Relaxed structures: Fm-3m PbS(100) on Fm-3m CaSe(100)

1 cell of PbS(100) on 1 of CaSe(100), with [01-1] along [011]; the film is strained by −0.4% and −0.4% in the plane and +0.4% along its normal. The learned potential PET-MAD placed the film on the substrate, for up to three pairs of terminations. DFT then relaxed up to 6 Å on each side of the interface, with the rest of the substrate held and the rest of the film rigid, and the same atoms of each slab alone.

The interface (7 Ca, 8 Pb, 8 S and 7 Se atoms), relaxed in r2SCAN+rVV10:
30
Lattice="4.1864 0 0 0 4.1864 0 0 0 56" pbc="T T F"
Se 2.094 2.092 7.21
Ca 0.001 4.185 7.322
Ca 2.094 2.093 10.175
Se 4.185 4.186 10.216
Ca 0 0 13.154
Se 2.093 2.093 13.154
Se 0 0 16.114
Ca 2.093 2.093 16.114
Ca 0 0 19.074
Se 2.093 2.093 19.074
Se 0.002 0.004 22.031
Ca 2.095 2.097 22.017
Ca 0.004 0.008 25.026
Se 2.096 2.101 24.958
S 0.005 0.011 27.875
Pb 2.097 2.105 27.974
Pb 0.005 0.016 30.939
S 2.1 2.109 30.956
S 0.005 0.017 33.895
Pb 2.099 2.11 33.895
Pb 0.005 0.017 36.877
S 2.099 2.11 36.877
S 0.005 0.017 39.86
Pb 2.099 2.11 39.86
Pb 0.005 0.017 42.842
S 2.099 2.11 42.842
S 0.01 0.015 45.996
Pb 2.101 2.109 45.952
S 2.102 2.11 48.728
Pb 0.008 0.012 48.78

The strained slab of Fm-3m PbS(100) alone (8 Pb and 8 S atoms), relaxed in r2SCAN+rVV10:
16
Lattice="4.1864 0 0 0 4.1864 0 0 0 34.56" pbc="T T F"
S 0.008 0.022 6.919
Pb 2.099 2.106 6.869
S 2.102 2.112 9.649
Pb 0.006 0.021 9.695
S 0.003 0.019 12.806
Pb 2.096 2.113 12.806
Pb 0.003 0.019 15.789
S 2.096 2.113 15.789
S 0.003 0.019 18.772
Pb 2.096 2.113 18.772
Pb 0.003 0.019 21.754
S 2.096 2.113 21.754
S 0.008 0.018 24.908
Pb 2.098 2.112 24.863
S 2.1 2.113 27.64
Pb 0.006 0.015 27.692
